Relaxed structures: In0.0625Ga0.9375As0.5625Sb0.4375/Al0.6875Ga0.3125As0.5625Sb0.4375 on InP(001)

Each layer is strained to the substrate's lattice, and an alloy is one quasirandom cell.

A superlattice of the two layers (Al18As30Ga28In2Sb18), relaxed in r2SCAN:
96
Lattice="8.3226 0 0 0 8.3226 0 0 0 35.1717" pbc="T T T"
Ga 4.254 4.038 0.719
Ga 8.226 4.154 0.703
In 8.301 0.005 0.787
Ga 4.198 0.111 0.807
As 2.183 0.046 2.242
Sb 2.085 4.138 2.201
As 6.233 4.126 2.205
As 6.151 0.034 2.284
Ga 6.145 6.246 3.584
Ga 2.194 6.349 3.637
Ga 2.086 1.995 3.738
Ga 6.239 2.073 3.679
As 8.314 2.023 5.097
As 4.174 2.054 5.085
As 4.179 6.282 5.08
Sb 8.32 6.281 5.094
Ga 4.163 4.165 6.371
Ga 4.175 0.014 6.549
Ga 0.003 4.043 6.488
Ga 8.312 0.099 6.658
As 2.116 0.043 8.012
As 6.208 0.043 8.002
Sb 2.132 4.137 7.991
Sb 6.197 4.136 7.995
Ga 2.103 6.336 9.433
Ga 6.223 6.358 9.414
Ga 2.207 2.006 9.54
Ga 6.125 1.98 9.524
As 4.178 2.018 11.043
Sb 8.314 2.097 10.976
Sb 8.31 6.226 10.97
Sb 4.175 6.29 11.038
Ga 4.243 4.05 12.456
Ga 4.159 0.098 12.607
Ga 8.212 4.159 12.57
In 0.024 0 12.755
Sb 2.111 4.136 14.004
As 6.185 4.13 14.004
As 6.108 0.028 14.104
As 2.232 0.036 14.165
Ga 6.115 6.239 15.397
Ga 6.197 2.077 15.486
Ga 2.233 6.299 15.509
Ga 2.121 2.035 15.601
As 8.284 2.048 16.884
Sb 8.3 6.259 16.884
As 4.199 2.08 16.98
As 4.212 6.246 16.976
Al 8.226 4.036 18.324
Al 4.261 4.159 18.327
Al 4.192 0.007 18.371
Al 8.292 0.11 18.405
As 2.084 0.047 19.748
As 6.235 0.031 19.79
Sb 2.078 4.131 19.82
As 6.247 4.118 19.793
Ga 6.306 6.244 21.127
Al 6.219 2.064 21.23
Al 1.975 6.381 21.202
Al 2.106 1.955 21.327
As 8.292 2.035 22.608
As 8.28 6.284 22.609
As 4.195 2.028 22.703
Sb 4.179 6.26 22.674
Al 8.312 4.152 23.92
Ga 8.228 0.006 24.059
Ga 4.162 4.055 24.126
Ga 4.278 0.069 24.22
Sb 2.032 0.009 25.623
As 6.314 0.011 25.618
Sb 2.007 4.146 25.616
Sb 6.303 4.147 25.623
Ga 6.353 1.969 27.113
Al 6.351 6.364 27.106
Al 1.94 2.077 27.238
Al 1.956 6.241 27.221
Sb 4.196 2.034 28.64
Sb 4.192 6.295 28.642
As 8.27 2.044 28.674
As 8.275 6.279 28.672
Al 8.204 4.15 30.006
Al 8.31 0.014 30.123
Al 4.312 4.165 30.162
Al 4.153 0.001 30.319
Sb 2.057 4.145 31.527
As 2.012 0.022 31.622
As 6.293 0.014 31.589
As 6.299 4.146 31.587
Ga 6.331 6.248 32.948
Al 6.269 2.071 33.004
Al 1.963 6.312 33.027
Al 2.06 2.019 33.103
As 4.199 2.045 34.426
As 8.289 2.147 34.428
As 8.283 6.175 34.439
Sb 4.187 6.263 34.476
